Relaxed point defects in ZnAlPS (R3m)

Each is one defect in a periodic cell, named by the atoms that it adds and removes. Nearby atoms may have rearranged, and its site needn't be the most stable one. Unless it was free, the lattice is the bulk crystal's, which may come from another functional.

P in place of one S atom (Al24P25S23Zn24, charge -1), relaxed in r2SCAN:
96
Lattice="11.5411 6.6633 0 11.5411 -6.6633 0 -3.847 4.4422 -12.5119" pbc="T T T"
P 7.697 -2.223 -10.189
P 1.902 1.102 -10.189
P 5.786 1.1 -10.182
P 9.623 1.109 -10.187
P 13.466 1.115 -10.189
P 0.006 4.441 -10.192
P 7.689 4.437 -10.193
P 11.541 4.44 -10.181
P 15.388 4.45 -10.193
P 3.846 4.464 -10.18
P 5.773 7.778 -10.188
P 9.615 7.773 -10.186
Al 3.842 0.017 -9.451
Al 7.696 0 -9.43
Al 11.548 -0.003 -9.439
Al -1.918 3.332 -9.439
Al 1.937 3.323 -9.447
Al 5.758 3.323 -9.447
Al 9.615 3.33 -9.437
Al 13.471 3.334 -9.436
Al 17.31 3.335 -9.438
Al 3.85 6.665 -9.428
Al 7.694 6.655 -9.441
Al 11.542 6.663 -9.426
S 9.622 -3.336 -7.133
S 3.833 0.008 -7.14
S 7.701 -0.005 -7.124
S 11.554 0.001 -7.134
S 15.39 0.004 -7.119
S 1.92 3.331 -7.132
S 5.769 3.325 -7.131
S 9.614 3.327 -7.127
S 13.465 3.335 -7.126
S 17.309 3.335 -7.132
S 7.688 6.651 -7.136
S 11.531 6.662 -7.117
Zn 5.752 -1.098 -6.269
Zn 9.632 -1.112 -6.263
Zn 13.469 -1.117 -6.253
Zn 3.842 2.221 -6.257
Zn 11.542 2.218 -6.256
Zn 19.232 2.211 -6.268
Zn 5.766 5.543 -6.254
Zn 9.609 5.549 -6.251
Zn 13.462 5.556 -6.253
Zn 0.001 2.221 -6.246
Zn 7.687 2.216 -6.248
Zn 15.389 2.222 -6.248
P 5.764 -1.107 -3.952
P 19.235 2.214 -3.95
P 11.537 -4.442 -3.916
P 9.627 -1.107 -3.946
P 13.467 -1.106 -3.924
P 17.312 -1.11 -3.926
P 3.847 2.224 -3.926
P 7.692 2.217 -3.919
P 11.545 2.221 -3.927
P 15.397 2.229 -3.921
P 9.616 5.551 -3.924
P 13.464 5.554 -3.925
Al 7.694 -2.22 -3.16
Al 11.536 -2.215 -3.165
Al 15.39 -2.22 -3.174
Al 1.923 1.112 -3.173
Al 5.768 1.098 -3.166
Al 9.621 1.1 -3.167
Al 13.474 1.116 -3.175
Al 17.324 1.114 -3.162
Al 21.147 1.112 -3.161
Al 7.694 4.437 -3.174
Al 11.542 4.441 -3.174
Al 15.397 4.453 -3.162
P 7.692 -2.218 -0.869
S 11.559 -2.228 -0.868
S 15.384 -2.22 -0.869
S 1.932 1.107 -0.868
S 5.767 1.133 -0.867
S 9.62 1.13 -0.87
S 13.457 1.106 -0.87
S 17.292 1.097 -0.865
S 21.171 1.098 -0.864
S 7.691 4.444 -0.87
S 11.538 4.44 -0.869
S 15.365 4.436 -0.866
Zn 5.845 -3.285 -0.035
Zn 9.536 -3.284 -0.026
Zn 13.463 -3.333 -0.01
Zn 7.689 -0.087 -0.026
Zn 3.868 -0.012 -0.018
Zn 11.519 -0.009 -0.021
Zn 15.384 0.002 -0.005
Zn 19.228 0.015 -0.02
Zn 5.765 3.331 -0.012
Zn 9.61 3.327 -0.012
Zn 13.461 3.331 -0.009
Zn 11.542 6.662 -0.012

P in place of one S atom (Al24P25S23Zn24, charge +1), relaxed in r2SCAN:
96
Lattice="11.5411 6.6633 0 11.5411 -6.6633 0 -3.847 4.4422 -12.5119" pbc="T T T"
Zn 9.598 1.057 -12.508
Zn 13.448 1.106 -12.506
Zn 0 4.373 -12.501
Zn 7.714 4.379 -12.496
Zn 15.394 4.365 -12.482
Zn 9.651 7.71 -12.5
Zn 5.805 7.764 -12.504
Zn 11.464 4.32 -12.439
Zn 3.853 4.82 -12.414
Zn 7.801 10.979 -12.441
P 1.927 1.092 -10.234
P 5.777 1.091 -10.229
P 9.626 1.097 -10.179
P 13.483 1.096 -10.179
P 0.017 4.434 -10.178
P 3.857 4.406 -10.165
P 7.709 4.424 -10.167
P 15.394 4.427 -10.156
P 5.782 7.751 -10.166
P 9.64 7.754 -10.164
P 7.726 -2.257 -10.12
P 11.535 4.403 -10.122
Al 3.85 0.002 -9.464
Al 7.698 -0.008 -9.455
Al 11.555 -0.004 -9.444
Al -1.881 3.311 -9.419
Al 1.916 3.293 -9.443
Al 5.8 3.295 -9.442
Al 9.618 3.304 -9.389
Al 13.478 3.31 -9.407
Al 17.313 3.317 -9.435
Al 3.855 6.646 -9.411
Al 7.715 6.643 -9.433
Al 11.568 6.64 -9.433
S 3.829 0.022 -7.159
S 9.676 -3.315 -7.088
S 7.692 0.02 -7.148
S 11.574 0.016 -7.146
S 15.39 -0.019 -7.112
S 1.92 3.328 -7.131
S 5.765 3.337 -7.131
S 9.619 3.329 -7.088
S 13.495 3.316 -7.102
S 17.284 3.348 -7.098
S 7.708 6.662 -7.092
S 11.57 6.654 -7.121
Zn 19.25 2.263 -6.726
Zn 5.749 -1.037 -6.315
Zn 9.638 -1.034 -6.318
Zn 3.84 2.226 -6.26
Zn 7.682 2.233 -6.256
Zn 13.462 -1.123 -6.244
Zn 0.051 2.175 -6.215
Zn 11.564 2.221 -6.25
Zn 15.375 2.168 -6.209
Zn 5.753 5.544 -6.235
Zn 9.673 5.547 -6.234
Zn 13.491 5.539 -6.25
P 5.69 -1.033 -4.002
P 9.712 -1.028 -4.006
P 11.545 -4.44 -3.887
P 13.471 -1.095 -3.918
P 17.337 -1.076 -3.909
P 7.697 2.244 -3.928
P 15.411 2.216 -3.885
P 3.836 2.261 -3.931
P 11.57 2.259 -3.922
P 9.616 5.586 -3.906
P 13.479 5.567 -3.92
Al 7.703 -1.912 -3.346
Al 11.562 -2.218 -3.156
Al 15.398 -2.192 -3.165
Al 1.941 1.116 -3.152
Al 5.758 1.161 -3.202
Al 9.643 1.163 -3.204
P 19.247 2.384 -3.192
Al 15.384 4.44 -3.151
Al 7.707 4.454 -3.153
Al 11.555 4.471 -3.16
Al 13.47 1.117 -3.15
Al 17.266 1.09 -3.011
Al 21.233 1.09 -3.01
P 7.707 -2.962 -1.303
S 11.546 -2.258 -0.862
S 15.364 -2.291 -0.863
S 5.751 1.088 -0.889
S 9.652 1.086 -0.888
S 7.705 4.383 -0.854
S 11.586 4.368 -0.855
S 15.397 4.396 -0.858
S 1.95 1.061 -0.848
S 13.461 1.057 -0.846
S 17.218 0.918 -0.746
S 21.275 0.916 -0.743
Zn 9.628 -3.461 -0.061
Zn 17.325 3.202 -0.063

P in place of one S atom (Al24P25S23Zn24, atomic moments summing to 0.6 μB), relaxed in r2SCAN:
96
Lattice="11.5411 6.6633 0 11.5411 -6.6633 0 -3.847 4.4422 -12.5119" pbc="T T T"
Zn 9.642 1.103 -12.509
Zn 13.466 1.11 -12.507
Zn 3.836 4.39 -12.501
Zn 5.759 7.778 -12.504
P 7.703 -2.215 -10.179
P 1.943 1.132 -10.222
P 5.799 1.109 -10.179
P 9.634 1.114 -10.176
P 13.467 1.12 -10.171
P 0.008 4.446 -10.185
P 7.7 4.444 -10.186
P 3.853 4.476 -10.158
P 11.552 4.453 -10.192
P 15.392 4.452 -10.192
P 5.777 7.786 -10.173
P 9.624 7.784 -10.188
Al 3.864 0.013 -9.453
Al 7.71 0.006 -9.421
Al 11.548 -0.001 -9.421
Al -1.916 3.341 -9.426
Al 1.936 3.346 -9.432
Al 5.767 3.332 -9.437
Al 9.625 3.338 -9.434
Al 13.473 3.341 -9.429
Al 17.315 3.345 -9.433
Al 3.852 6.679 -9.411
Al 7.697 6.662 -9.437
Al 11.546 6.672 -9.449
S 9.621 -3.334 -7.118
S 3.836 0.012 -7.141
S 7.699 -0.002 -7.109
S 11.538 -0.009 -7.109
S 15.394 0.008 -7.109
S 1.928 3.336 -7.122
S 5.775 3.327 -7.126
S 9.623 3.325 -7.128
S 13.46 3.333 -7.122
S 17.306 3.334 -7.126
S 7.697 6.647 -7.137
S 11.548 6.674 -7.137
Zn 5.752 -1.101 -6.277
Zn 13.474 -1.11 -6.251
Zn 3.849 2.223 -6.255
Zn 15.383 2.223 -6.25
Zn 19.23 2.204 -6.29
Zn 5.773 5.545 -6.258
Zn 9.624 5.546 -6.263
Zn 13.463 5.556 -6.262
Zn 9.61 -1.12 -6.234
Zn 0.008 2.223 -6.249
Zn 7.694 2.223 -6.246
Zn 11.542 2.216 -6.248
P 19.238 2.192 -3.966
P 11.542 -4.44 -3.919
P 5.749 -1.102 -3.947
P 9.608 -1.122 -3.884
P 13.466 -1.105 -3.92
P 17.31 -1.113 -3.93
P 3.85 2.218 -3.924
P 7.692 2.221 -3.914
P 11.532 2.213 -3.916
P 15.39 2.23 -3.924
P 9.619 5.553 -3.932
P 13.452 5.556 -3.933
Al 7.634 -2.273 -3.176
Al 15.389 -2.225 -3.173
Al 1.926 1.112 -3.17
Al 5.771 1.108 -3.153
Al 13.464 1.117 -3.169
Al 17.31 1.105 -3.18
Al 21.16 1.107 -3.163
Al 7.695 4.444 -3.173
Al 11.535 4.442 -3.171
Al 15.374 4.454 -3.175
Al 11.546 -2.227 -3.145
Al 9.602 1.107 -3.136
S 11.586 -2.226 -0.853
S 15.4 -2.219 -0.871
S 1.933 1.108 -0.867
S 5.767 1.133 -0.856
S 13.465 1.113 -0.867
S 17.315 1.112 -0.879
S 21.185 1.096 -0.867
S 7.693 4.444 -0.868
S 11.531 4.44 -0.868
S 15.36 4.447 -0.874
P 7.745 -2.196 -0.837
S 9.617 1.126 -0.841
Zn 5.792 -3.289 -0.075
Zn 9.601 -3.303 -0.027
Zn 0.011 -0.004 -0.002
Zn 3.863 0.001 -0.007
Zn 11.536 -0.006 -0.005
Zn 15.391 0.001 -0.011
Zn 19.247 0.008 -0.016
Zn 13.448 3.337 -0.005
